Relaxed structures from a DFT study of P at the Σ5 (001) twist grain boundary in fcc Rh

They can include metastable forms and reference structures, such as a clean host or a free molecule. Learned potentials proposed many of the starting structures, and made any amorphous part.

A periodic cell (PRh149), relaxed in r2SCAN with the first 20 atoms held:
150
Lattice="6.0093 6.0093 0 -6.0093 6.0093 0 -1.7949 2.9904 29.013" pbc="T T T"
Rh 1.199 3.612 0.053
Rh 1.199 9.621 0.053
Rh -1.803 6.61 1.849
Rh 4.206 6.611 1.849
Rh 0.623 1.818 2.097
Rh -0.586 4.186 2.097
Rh -4.228 5.393 2.096
Rh 1.781 5.392 2.096
Rh 0.623 7.827 2.097
Rh -3.02 9.035 2.098
Rh 2.989 9.035 2.098
Rh -0.586 10.195 2.097
Rh -1.814 4.178 28.816
Rh -4.18 5.386 28.814
Rh -3.021 7.82 28.818
Rh 2.988 7.82 28.818
Rh -5.389 9.029 28.817
Rh 0.62 9.029 28.817
Rh -1.814 10.187 28.816
Rh -4.18 11.394 28.814
Rh -1.191 2.399 3.918
Rh -2.387 4.828 3.919
Rh 3.623 4.83 3.917
Rh 0.002 6.021 3.92
Rh -3.581 7.214 3.916
Rh 2.429 7.214 3.917
Rh -1.193 8.409 3.915
Rh 0.003 12.029 3.919
Rh 1.215 3.615 3.958
Rh 1.216 9.622 3.955
Rh 0.629 1.809 5.834
Rh -0.582 4.226 5.835
Rh -4.175 5.429 5.836
Rh 1.833 5.434 5.838
Rh -1.776 6.626 5.832
Rh 4.237 6.625 5.835
Rh 0.625 7.821 5.835
Rh -2.971 9.03 5.831
Rh 3.04 9.027 5.831
Rh -0.582 10.234 5.83
Rh -1.153 2.427 7.737
Rh 1.239 3.63 7.742
Rh -2.373 4.827 7.739
Rh 0.036 6.036 7.741
Rh -3.559 7.239 7.735
Rh 2.449 7.245 7.733
Rh -1.156 8.44 7.737
Rh 1.236 9.637 7.738
Rh -2.369 10.835 7.734
Rh 0.042 12.038 7.736
Rh -0.546 4.25 9.624
Rh 1.86 5.444 9.633
Rh -4.164 5.452 9.644
Rh -1.757 6.636 9.64
Rh 4.252 6.625 9.623
Rh -5.344 7.832 9.637
Rh 0.666 7.847 9.635
Rh -2.944 9.034 9.631
Rh 3.045 9.053 9.635
Rh -0.543 10.257 9.645
Rh -1.136 2.432 11.494
Rh 1.275 3.67 11.543
Rh 2.472 7.242 11.545
Rh -1.138 8.429 11.514
Rh -2.353 10.862 11.54
Rh -2.34 4.855 11.571
Rh 0.081 6.03 11.572
Rh -3.555 7.236 11.585
Rh 1.28 9.671 11.554
Rh 0.08 12.079 11.58
P -0.558 4.167 13.065
Rh -0.558 10.234 13.34
Rh -1.661 6.64 13.444
Rh 4.285 6.662 13.396
Rh 0.674 7.896 13.375
Rh -2.891 9.023 13.361
Rh 3.128 9.054 13.39
Rh -5.424 8.059 13.476
Rh -4.166 5.434 13.598
Rh 1.897 5.438 13.579
Rh -0.174 4.761 15.202
Rh -1.251 8.373 15.445
Rh -1.289 2.3 15.485
Rh -3.727 9.558 15.614
Rh 2.287 9.572 15.643
Rh -2.536 5.948 15.666
Rh -4.868 7.112 15.681
Rh 1.145 7.127 15.657
Rh -0.055 10.791 15.674
Rh -2.496 11.927 15.656
Rh -1.853 4.154 17.432
Rh -0.668 6.551 17.442
Rh -5.508 8.986 17.434
Rh -4.274 5.345 17.527
Rh 1.698 5.332 17.463
Rh -3.071 7.773 17.473
Rh 2.942 7.757 17.469
Rh 0.518 8.948 17.475
Rh -1.881 10.148 17.465
Rh -0.675 12.579 17.486
Rh -1.262 2.368 19.372
Rh -0.069 4.761 19.368
Rh -2.449 5.965 19.374
Rh -4.868 7.178 19.381
Rh 1.138 7.162 19.372
Rh -1.265 8.362 19.374
Rh -3.67 9.564 19.371
Rh 2.35 9.556 19.38
Rh -0.075 10.765 19.384
Rh -2.467 11.975 19.372
Rh -1.855 4.17 21.275
Rh -4.259 5.378 21.271
Rh 1.753 5.37 21.279
Rh -0.643 6.57 21.282
Rh -3.052 7.768 21.278
Rh 2.956 7.767 21.276
Rh -5.459 8.981 21.276
Rh 0.559 8.978 21.273
Rh -1.856 10.169 21.271
Rh -0.653 12.579 21.274
Rh -0.031 4.775 23.181
Rh -2.439 5.974 23.18
Rh -4.846 7.186 23.179
Rh 1.168 7.187 23.181
Rh -7.255 8.38 23.175
Rh -1.241 8.381 23.177
Rh -3.64 9.581 23.177
Rh 2.369 9.586 23.176
Rh -0.03 10.785 23.177
Rh -2.439 11.98 23.181
Rh -1.818 4.185 25.079
Rh -4.232 5.393 25.079
Rh -0.624 6.588 25.078
Rh -3.026 7.781 25.082
Rh 2.984 7.781 25.082
Rh -5.441 8.987 25.08
Rh 0.571 8.989 25.08
Rh -1.816 10.192 25.079
Rh -4.231 11.401 25.079
Rh -0.625 12.595 25.078
Rh -0.013 4.805 26.995
Rh -2.401 5.998 26.994
Rh -4.83 7.192 26.996
Rh 1.179 7.192 26.997
Rh -7.216 8.385 26.997
Rh -1.207 8.384 26.997
Rh -3.615 9.599 26.957
Rh 2.395 9.599 26.957
Rh -0.012 10.815 26.996
Rh -2.402 12.007 26.993

A periodic cell (PRh150), relaxed in r2SCAN with the first 20 atoms held:
151
Lattice="6.0093 6.0093 0 -6.0093 6.0093 0 -1.7949 2.9904 29.013" pbc="T T T"
Rh 1.199 3.612 0.053
Rh 1.199 9.621 0.053
Rh -1.803 6.61 1.849
Rh 4.206 6.611 1.849
Rh 0.623 1.818 2.097
Rh -0.586 4.186 2.097
Rh -4.228 5.393 2.096
Rh 1.781 5.392 2.096
Rh 0.623 7.827 2.097
Rh -3.02 9.035 2.098
Rh 2.989 9.035 2.098
Rh -0.586 10.195 2.097
Rh -1.814 4.178 28.816
Rh -4.18 5.386 28.814
Rh -3.021 7.82 28.818
Rh 2.988 7.82 28.818
Rh -5.389 9.029 28.817
Rh 0.62 9.029 28.817
Rh -1.814 10.187 28.816
Rh -4.18 11.394 28.814
Rh -1.221 2.406 3.905
Rh 1.19 3.621 3.945
Rh -2.415 4.837 3.906
Rh 3.595 4.839 3.905
Rh -0.028 6.027 3.906
Rh -3.61 7.221 3.908
Rh 2.399 7.222 3.907
Rh -1.221 8.415 3.905
Rh 1.187 9.63 3.943
Rh -0.029 12.037 3.907
Rh 0.569 1.827 5.81
Rh -0.641 4.24 5.809
Rh -4.234 5.447 5.814
Rh 1.774 5.445 5.814
Rh -1.831 6.642 5.812
Rh 4.176 6.64 5.809
Rh 0.57 7.833 5.812
Rh -3.026 9.044 5.812
Rh 2.981 9.042 5.812
Rh -0.637 10.248 5.81
Rh -1.245 2.452 7.702
Rh 1.152 3.655 7.705
Rh -2.455 4.848 7.701
Rh 3.551 4.847 7.707
Rh -0.044 6.054 7.705
Rh -3.641 7.264 7.704
Rh 2.365 7.258 7.706
Rh -1.238 8.459 7.703
Rh 1.154 9.657 7.709
Rh -0.048 12.062 7.699
Rh -0.657 4.276 9.607
Rh -4.268 5.48 9.581
Rh 1.741 5.47 9.612
Rh -1.856 6.666 9.599
Rh 4.148 6.655 9.594
Rh -5.485 7.874 9.576
Rh 0.55 7.866 9.611
Rh -3.072 9.082 9.598
Rh 2.942 9.071 9.602
Rh -0.652 10.286 9.601
Rh -3.72 7.283 11.439
Rh -1.258 2.469 11.472
Rh 1.13 3.673 11.512
Rh -2.498 4.877 11.48
Rh -0.057 6.078 11.492
Rh 2.348 7.27 11.501
Rh -1.277 8.513 11.459
Rh 1.142 9.716 11.48
Rh -2.486 10.899 11.512
Rh -0.059 12.083 11.521
Rh -2.032 6.731 13.272
Rh 4.161 6.718 13.344
Rh 0.579 8.037 13.345
Rh -3.084 9.075 13.313
Rh 2.965 9.063 13.318
Rh -0.719 4.222 13.363
Rh -5.47 7.885 13.371
Rh -0.73 10.301 13.371
Rh -4.286 5.432 13.591
Rh 1.808 5.454 13.589
P -0.266 6.299 14.482
Rh -1.152 2.303 15.434
Rh -1.139 8.381 15.435
Rh -4.712 7.122 15.648
Rh -2.304 11.87 15.649
Rh -2.357 5.863 15.663
Rh 1.425 7.161 15.688
Rh -3.53 9.512 15.706
Rh 2.467 9.545 15.7
Rh 0.123 10.746 15.679
Rh 0.13 4.573 15.769
Rh -1.718 4.083 17.542
Rh -4.122 5.327 17.546
Rh -0.518 6.532 17.533
Rh -2.917 7.716 17.509
Rh 3.124 7.728 17.542
Rh 0.677 8.933 17.522
Rh -1.706 10.107 17.505
Rh -0.521 12.535 17.497
Rh 1.922 5.31 17.563
Rh -5.315 8.87 17.579
Rh -1.112 2.316 19.443
Rh 0.073 4.73 19.419
Rh -2.318 5.931 19.417
Rh -4.729 7.11 19.448
Rh 1.275 7.136 19.415
Rh -1.123 8.328 19.414
Rh -3.52 9.523 19.424
Rh 2.478 9.527 19.421
Rh 0.062 10.735 19.422
Rh -2.315 11.944 19.422
Rh -1.744 4.139 21.318
Rh -4.14 5.336 21.318
Rh -0.532 6.543 21.319
Rh -2.937 7.739 21.318
Rh 3.065 7.74 21.315
Rh -5.344 8.953 21.316
Rh 0.659 8.951 21.314
Rh -1.745 10.145 21.314
Rh -4.142 11.352 21.316
Rh -0.533 12.548 21.327
Rh 0.056 4.756 23.211
Rh -2.354 5.948 23.212
Rh -4.758 7.164 23.213
Rh 1.249 7.165 23.211
Rh -7.168 8.36 23.208
Rh -1.161 8.358 23.208
Rh -3.557 9.562 23.207
Rh 2.451 9.559 23.208
Rh 0.054 10.762 23.214
Rh -2.355 11.96 23.212
Rh -1.76 4.168 25.102
Rh -4.173 5.378 25.102
Rh -0.568 6.572 25.099
Rh -2.968 7.767 25.1
Rh 3.041 7.765 25.102
Rh -5.382 8.973 25.101
Rh 0.628 8.972 25.102
Rh -1.759 10.179 25.104
Rh -4.174 11.387 25.102
Rh -0.567 12.582 25.099
Rh 0.015 4.798 27.007
Rh -2.371 5.992 27.008
Rh -4.801 7.185 27.006
Rh 1.208 7.184 27.007
Rh -7.188 8.375 27.01
Rh -1.179 8.375 27.01
Rh -3.587 9.592 26.969
Rh 2.424 9.592 26.969
Rh 0.016 10.807 27.007
Rh -2.371 12 27.008

A periodic cell (PRh150), relaxed in r2SCAN with the first 20 atoms held:
151
Lattice="6.0093 6.0093 0 -6.0093 6.0093 0 -1.7949 2.9904 29.013" pbc="T T T"
Rh 1.199 3.612 0.053
Rh 1.199 9.621 0.053
Rh -1.803 6.61 1.849
Rh 4.206 6.611 1.849
Rh 0.623 1.818 2.097
Rh -0.586 4.186 2.097
Rh -4.228 5.393 2.096
Rh 1.781 5.392 2.096
Rh 0.623 7.827 2.097
Rh -3.02 9.035 2.098
Rh 2.989 9.035 2.098
Rh -0.586 10.195 2.097
Rh -1.814 4.178 28.816
Rh -4.18 5.386 28.814
Rh -3.021 7.82 28.818
Rh 2.988 7.82 28.818
Rh -5.389 9.029 28.817
Rh 0.62 9.029 28.817
Rh -1.814 10.187 28.816
Rh -4.18 11.394 28.814
Rh -1.216 2.375 3.903
Rh 1.194 3.593 3.945
Rh -2.411 4.806 3.907
Rh 3.599 4.807 3.908
Rh -0.025 5.999 3.906
Rh -3.605 7.192 3.908
Rh 2.404 7.193 3.907
Rh -1.217 8.384 3.904
Rh 1.193 9.602 3.944
Rh -0.024 12.009 3.907
Rh 0.577 1.768 5.812
Rh -0.628 4.18 5.811
Rh -4.226 5.389 5.816
Rh 1.785 5.387 5.816
Rh -1.823 6.579 5.813
Rh 4.186 6.583 5.813
Rh 0.579 7.775 5.808
Rh -3.019 8.98 5.811
Rh 2.993 8.985 5.811
Rh -0.631 10.189 5.808
Rh -1.227 2.364 7.706
Rh 1.164 3.566 7.71
Rh -2.439 4.763 7.706
Rh -0.026 5.968 7.706
Rh -3.631 7.176 7.705
Rh 2.38 7.175 7.705
Rh -1.228 8.368 7.7
Rh 1.165 9.57 7.701
Rh -2.445 10.771 7.701
Rh -0.032 11.977 7.706
Rh -0.641 4.163 9.608
Rh -4.257 5.349 9.586
Rh 1.764 5.359 9.605
Rh 4.159 6.546 9.592
Rh -1.841 6.551 9.598
Rh -5.445 7.759 9.604
Rh 0.57 7.76 9.603
Rh -3.049 8.962 9.603
Rh 2.952 8.966 9.603
Rh -0.645 10.146 9.579
Rh -1.28 2.333 11.453
Rh 1.172 3.564 11.481
Rh -2.484 4.753 11.491
Rh -0.033 5.958 11.502
Rh -3.647 7.116 11.484
Rh 2.348 7.133 11.519
Rh -1.247 8.356 11.485
Rh 1.159 9.561 11.526
Rh -2.449 10.755 11.512
Rh -0.054 11.905 11.457
Rh -5.473 7.674 13.226
Rh -0.718 4.157 13.297
Rh 4.172 6.546 13.326
Rh -1.82 6.553 13.341
Rh 0.529 7.769 13.344
Rh -3.025 8.903 13.325
Rh 2.945 8.915 13.365
Rh -0.665 10.153 13.37
Rh -4.24 5.346 13.586
Rh 1.783 5.381 13.578
P 0.754 3.217 14.785
Rh -1.296 2.434 15.413
Rh -1.113 8.412 15.405
Rh 0.005 5.123 15.62
Rh -4.709 7.165 15.645
Rh -2.388 6.065 15.711
Rh 1.348 7.314 15.656
Rh -3.345 9.739 15.69
Rh 2.424 9.736 15.682
Rh 0.041 10.867 15.665
Rh -2.331 12.072 15.708
Rh -1.754 4.271 17.514
Rh 1.868 5.502 17.55
Rh -0.548 6.708 17.548
Rh -2.918 7.881 17.539
Rh 3.084 7.894 17.521
Rh -5.358 9.085 17.514
Rh 0.651 9.073 17.512
Rh -0.543 12.678 17.52
Rh -4.163 5.472 17.564
Rh -1.711 10.278 17.581
Rh -1.139 2.466 19.409
Rh 0.048 4.859 19.407
Rh -2.344 6.068 19.421
Rh -4.758 7.283 19.416
Rh 1.245 7.276 19.423
Rh -1.148 8.483 19.444
Rh -3.561 9.67 19.414
Rh 2.461 9.656 19.426
Rh 0.066 10.877 19.448
Rh -2.343 12.085 19.425
Rh -1.763 4.25 21.314
Rh -4.159 5.462 21.314
Rh 1.845 5.456 21.317
Rh -0.553 6.651 21.319
Rh -2.961 7.853 21.319
Rh 3.054 7.851 21.311
Rh -5.365 9.066 21.317
Rh 0.648 9.063 21.319
Rh -1.769 10.265 21.317
Rh -0.552 12.67 21.322
Rh 0.039 4.839 23.211
Rh -2.368 6.036 23.209
Rh -4.772 7.252 23.212
Rh 1.235 7.25 23.21
Rh -7.182 8.445 23.209
Rh -1.173 8.446 23.207
Rh -3.573 9.649 23.209
Rh 2.439 9.648 23.209
Rh 0.04 10.851 23.211
Rh -2.37 12.047 23.21
Rh -1.769 4.23 25.102
Rh -4.183 5.437 25.102
Rh -0.575 6.632 25.1
Rh -2.977 7.825 25.099
Rh 3.031 7.826 25.1
Rh -5.393 9.032 25.101
Rh 0.617 9.033 25.099
Rh -1.769 10.238 25.102
Rh -4.182 11.446 25.103
Rh -0.578 12.64 25.099
Rh 0.01 4.829 27.009
Rh -2.375 6.021 27.006
Rh -4.805 7.214 27.006
Rh 1.203 7.214 27.007
Rh -7.193 8.406 27.008
Rh -1.184 8.406 27.007
Rh -3.592 9.62 26.969
Rh 2.418 9.621 26.97
Rh 0.01 10.839 27.009
Rh -2.376 12.03 27.007

A periodic cell (PRh150), relaxed in r2SCAN with the first 20 atoms held:
151
Lattice="6.0093 6.0093 0 -6.0093 6.0093 0 -1.7949 2.9904 29.013" pbc="T T T"
Rh 1.199 3.612 0.053
Rh 1.199 9.621 0.053
Rh -1.803 6.61 1.849
Rh 4.206 6.611 1.849
Rh 0.623 1.818 2.097
Rh -0.586 4.186 2.097
Rh -4.228 5.393 2.096
Rh 1.781 5.392 2.096
Rh 0.623 7.827 2.097
Rh -3.02 9.035 2.098
Rh 2.989 9.035 2.098
Rh -0.586 10.195 2.097
Rh -1.814 4.178 28.816
Rh -4.18 5.386 28.814
Rh -3.021 7.82 28.818
Rh 2.988 7.82 28.818
Rh -5.389 9.029 28.817
Rh 0.62 9.029 28.817
Rh -1.814 10.187 28.816
Rh -4.18 11.394 28.814
Rh -1.192 2.407 3.905
Rh 1.219 3.62 3.944
Rh -2.385 4.837 3.906
Rh 3.625 4.839 3.905
Rh 0.003 6.026 3.908
Rh -3.578 7.22 3.906
Rh 2.43 7.221 3.906
Rh -1.19 8.416 3.905
Rh 1.218 9.63 3.945
Rh 0.003 12.038 3.907
Rh 0.63 1.824 5.812
Rh -0.578 4.238 5.812
Rh -4.173 5.446 5.814
Rh 1.835 5.447 5.814
Rh -1.77 6.64 5.81
Rh 4.236 6.64 5.812
Rh 0.631 7.838 5.811
Rh -2.967 9.044 5.807
Rh 3.044 9.042 5.81
Rh -0.579 10.251 5.812
Rh -1.149 2.446 7.704
Rh 1.241 3.654 7.709
Rh -2.363 4.846 7.704
Rh 0.049 6.054 7.702
Rh -3.554 7.266 7.698
Rh 2.454 7.262 7.706
Rh -1.147 8.462 7.701
Rh 1.241 9.66 7.706
Rh -2.37 10.857 7.705
Rh 0.042 12.061 7.706
Rh -0.534 4.276 9.597
Rh -4.136 5.474 9.581
Rh 1.861 5.471 9.61
Rh -1.742 6.688 9.572
Rh 4.261 6.662 9.605
Rh -5.338 7.864 9.601
Rh 0.667 7.868 9.606
Rh -2.959 9.073 9.601
Rh 3.061 9.07 9.604
Rh -0.545 10.28 9.602
Rh -2.327 4.93 11.443
Rh -1.102 2.48 11.456
Rh 1.281 3.691 11.518
Rh 0.069 6.084 11.513
Rh -3.543 7.272 11.523
Rh 2.468 7.266 11.487
Rh -1.137 8.471 11.477
Rh 1.269 9.714 11.481
Rh -2.344 10.875 11.5
Rh 0.102 12.082 11.479
Rh 3.116 9.22 13.249
Rh -0.542 4.286 13.317
Rh 4.405 6.64 13.328
Rh -2.9 9.063 13.345
Rh -0.553 10.265 13.322
Rh -1.725 6.677 13.373
Rh -5.328 7.935 13.371
Rh 0.632 7.935 13.357
Rh 1.848 5.42 13.586
Rh -4.171 5.485 13.586
P 2.735 7.508 14.559
Rh -1.202 2.336 15.43
Rh -1.295 8.368 15.428
Rh -0.09 4.724 15.709
Rh -2.475 5.913 15.652
Rh -4.86 7.08 15.676
Rh 0.959 7.066 15.746
Rh -3.748 9.507 15.652
Rh 2.274 9.58 15.656
Rh -0.05 10.744 15.705
Rh -2.437 11.765 15.673
Rh -1.885 4.115 17.511
Rh -4.272 5.32 17.549
Rh -3.074 7.727 17.5
Rh 2.938 7.722 17.528
Rh -5.502 8.91 17.511
Rh 0.495 8.922 17.542
Rh -1.873 10.091 17.542
Rh -0.666 12.538 17.518
Rh 1.717 5.286 17.562
Rh -0.725 6.515 17.581
Rh -1.273 2.32 19.412
Rh -0.08 4.718 19.426
Rh -2.489 5.925 19.447
Rh -4.875 7.143 19.425
Rh 1.14 7.132 19.42
Rh -1.272 8.319 19.443
Rh -3.665 9.522 19.422
Rh 2.339 9.523 19.415
Rh -0.075 10.738 19.421
Rh -2.464 11.943 19.411
Rh -1.862 4.135 21.318
Rh -4.265 5.337 21.317
Rh 1.751 5.34 21.315
Rh -0.647 6.541 21.321
Rh -3.062 7.739 21.322
Rh 2.951 7.738 21.315
Rh -5.467 8.952 21.313
Rh 0.546 8.952 21.318
Rh -1.86 10.152 21.314
Rh -0.65 12.556 21.319
Rh -0.033 4.754 23.209
Rh -2.442 5.949 23.213
Rh -4.849 7.164 23.213
Rh 1.163 7.163 23.211
Rh -7.259 8.361 23.208
Rh -1.248 8.359 23.207
Rh -3.645 9.562 23.208
Rh 2.361 9.56 23.21
Rh -0.036 10.764 23.209
Rh -2.442 11.962 23.211
Rh -1.819 4.169 25.101
Rh -4.235 5.378 25.102
Rh -0.628 6.572 25.099
Rh -3.029 7.766 25.1
Rh 2.981 7.767 25.101
Rh -5.442 8.971 25.103
Rh 0.567 8.972 25.102
Rh -1.821 10.178 25.102
Rh -4.236 11.388 25.101
Rh -0.629 12.58 25.099
Rh -0.014 4.798 27.006
Rh -2.402 5.991 27.006
Rh -4.833 7.183 27.008
Rh 1.176 7.185 27.008
Rh -7.217 8.376 27.01
Rh -1.208 8.376 27.01
Rh -3.615 9.592 26.97
Rh 2.394 9.592 26.969
Rh -0.015 10.807 27.006
Rh -2.402 12.001 27.006

A periodic cell (PRh149), relaxed in r2SCAN with the first 20 atoms held:
150
Lattice="6.0093 6.0093 0 -6.0093 6.0093 0 -1.7949 2.9904 29.013" pbc="T T T"
Rh 1.199 3.612 0.053
Rh 1.199 9.621 0.053
Rh -1.803 6.61 1.849
Rh 4.206 6.611 1.849
Rh 0.623 1.818 2.097
Rh -0.586 4.186 2.097
Rh -4.228 5.393 2.096
Rh 1.781 5.392 2.096
Rh 0.623 7.827 2.097
Rh -3.02 9.035 2.098
Rh 2.989 9.035 2.098
Rh -0.586 10.195 2.097
Rh -1.814 4.178 28.816
Rh -4.18 5.386 28.814
Rh -3.021 7.82 28.818
Rh 2.988 7.82 28.818
Rh -5.389 9.029 28.817
Rh 0.62 9.029 28.817
Rh -1.814 10.187 28.816
Rh -4.18 11.394 28.814
Rh -1.216 2.378 3.916
Rh -2.409 4.808 3.92
Rh 3.602 4.806 3.92
Rh -0.022 5.998 3.919
Rh -3.602 7.194 3.92
Rh 2.405 7.192 3.92
Rh -1.213 8.386 3.916
Rh -0.02 12.01 3.918
Rh 1.195 3.595 3.954
Rh 1.195 9.602 3.954
Rh 0.584 1.771 5.83
Rh -0.627 4.18 5.831
Rh -4.221 5.392 5.836
Rh 1.788 5.387 5.838
Rh -1.819 6.583 5.836
Rh 4.19 6.582 5.832
Rh 0.584 7.775 5.832
Rh -3.01 8.985 5.833
Rh 2.994 8.986 5.833
Rh -0.623 10.189 5.832
Rh -1.22 2.362 7.73
Rh 1.172 3.566 7.737
Rh -2.441 4.764 7.738
Rh -0.025 5.96 7.74
Rh -3.625 7.184 7.736
Rh 2.386 7.176 7.735
Rh -1.211 8.37 7.739
Rh 1.173 9.576 7.736
Rh -2.432 10.774 7.734
Rh -0.025 11.979 7.732
Rh -0.631 4.152 9.64
Rh -4.242 5.354 9.64
Rh 1.782 5.356 9.643
Rh -1.839 6.546 9.624
Rh 4.174 6.551 9.64
Rh -5.441 7.757 9.641
Rh 0.584 7.761 9.632
Rh -3.048 8.97 9.632
Rh 2.97 8.958 9.643
Rh -0.632 10.181 9.639
Rh -1.262 2.307 11.547
Rh 1.162 3.551 11.544
Rh -2.454 4.741 11.546
Rh -0.026 5.945 11.525
Rh -3.655 7.136 11.538
Rh -1.25 8.354 11.483
Rh 1.179 9.558 11.539
Rh 2.391 7.118 11.579
Rh -2.439 10.777 11.578
Rh -0.044 11.963 11.568
Rh -1.814 6.568 13.341
Rh 0.519 7.762 13.33
Rh -0.645 10.093 13.342
Rh -0.677 4.122 13.356
Rh -5.477 7.765 13.356
Rh -3.031 8.912 13.366
Rh 2.963 8.904 13.393
Rh 1.712 5.327 13.527
Rh -4.23 5.368 13.566
Rh -1.836 12.454 13.808
Rh -1.163 2.503 15.432
Rh -1.164 8.456 15.411
Rh 1.462 7.199 15.535
Rh 0.065 4.896 15.615
Rh -4.714 7.289 15.637
Rh -3.555 9.739 15.622
Rh 0.041 10.963 15.567
Rh -2.375 6.054 15.671
Rh 2.423 9.731 15.651
P -2.424 12.069 15.949
Rh -0.531 6.695 17.431
Rh 0.637 9.068 17.426
Rh -1.746 10.277 17.44
Rh -0.573 12.705 17.437
Rh -1.748 4.259 17.472
Rh -4.18 5.477 17.497
Rh 1.845 5.478 17.516
Rh -2.936 7.893 17.46
Rh 3.079 7.893 17.471
Rh -5.366 9.085 17.466
Rh -1.155 2.465 19.382
Rh 0.025 4.858 19.385
Rh -2.352 6.073 19.369
Rh -4.761 7.28 19.379
Rh 1.233 7.279 19.377
Rh -1.147 8.461 19.371
Rh -3.557 9.659 19.379
Rh 2.434 9.68 19.383
Rh 0.035 10.867 19.368
Rh -2.35 12.078 19.39
Rh -1.772 4.252 21.276
Rh -4.168 5.454 21.273
Rh 1.838 5.456 21.272
Rh -0.566 6.658 21.279
Rh -2.971 7.85 21.276
Rh 3.04 7.853 21.271
Rh -5.371 9.063 21.278
Rh 0.634 9.064 21.276
Rh -1.771 10.258 21.272
Rh -0.557 12.66 21.274
Rh 0.033 4.842 23.179
Rh -2.376 6.035 23.183
Rh -4.78 7.247 23.179
Rh 1.227 7.251 23.179
Rh -7.187 8.444 23.174
Rh -1.183 8.446 23.176
Rh -3.58 9.647 23.177
Rh 2.433 9.645 23.177
Rh 0.034 10.848 23.18
Rh -2.375 12.045 23.178
Rh -1.774 4.228 25.082
Rh -4.188 5.435 25.082
Rh -0.582 6.631 25.079
Rh -2.983 7.825 25.08
Rh 3.028 7.824 25.076
Rh -5.397 9.032 25.081
Rh 0.613 9.031 25.082
Rh -1.776 10.237 25.08
Rh -4.189 11.446 25.079
Rh -0.58 12.639 25.077
Rh 0.008 4.828 26.997
Rh -2.379 6.02 26.996
Rh -4.808 7.213 26.995
Rh 1.202 7.213 26.995
Rh -7.196 8.406 26.996
Rh -1.187 8.407 26.995
Rh -3.594 9.621 26.958
Rh 2.417 9.62 26.957
Rh 0.008 10.837 26.997
Rh -2.379 12.029 26.994
